Relaxed surfaces of Ca2Ir2Al (C2/c)

Miller indices refer to the conventional cell with roughly a = 9.8 Å, b = 5.8 Å, c = 7.6 Å, beta = 102.5°. A slab's termination, or an adsorbate's site, needn't be the most stable one. Unless it was free, the lattice is the bulk crystal's, which may come from another functional.

A (11-1) slab with N added as an adsorbate (Al4Ca8Ir8N), relaxed in RPBE with the first 10 atoms held:
21
Lattice="5.8185 0 0 1.5765 8.5759 0 0 0 22.6255" pbc="T T F"
Ca 4.32 4.089 6.3
Al 4.561 7.426 6.593
Ir 3.185 1.276 7.016
Ca 0.084 0.18 7.054
Ir 6.21 6.02 7.755
Ir 2.946 6.067 7.914
Ca 1.503 3.314 8.456
Ir 4.477 2.322 8.921
Al 4.634 4.81 9.295
Ca 4.524 8.248 9.532
Ca 1.541 6.384 10.603
Al 5.735 1.239 10.818
Ir 5.855 3.744 11.255
Ca 3.02 2.702 11.655
Ir 1.666 0.014 12.174
Ir 5.777 8.548 12.385
Ir 1.307 4.581 13.223
Ca 4.478 5.91 13.204
Al 1.694 7.308 13.58
Ca 6.008 1.885 13.856
N 2.332 5.686 14.308

A (11-1) slab with N added as an adsorbate (Al4Ca8Ir8N), relaxed in RPBE with the first 10 atoms held:
21
Lattice="5.8185 0 0 1.5765 8.5759 0 0 0 22.6255" pbc="T T F"
Ca 4.32 4.089 6.3
Al 4.561 7.426 6.593
Ir 3.185 1.276 7.016
Ca 0.084 0.18 7.054
Ir 6.21 6.02 7.755
Ir 2.946 6.067 7.914
Ca 1.503 3.314 8.456
Ir 4.477 2.322 8.921
Al 4.634 4.81 9.295
Ca 4.524 8.248 9.532
Ca 1.557 6.309 10.579
Al 5.696 1.259 10.811
Ir 5.881 3.722 11.2
Ca 3.078 2.848 11.681
Ir 1.441 0.007 12.296
Ir 4.287 0.082 12.512
Ir 1.335 4.766 13.116
Ca 4.462 5.879 13.065
N 2.786 0.983 13.291
Al 1.573 7.115 13.69
Ca 0.644 2.114 14.011
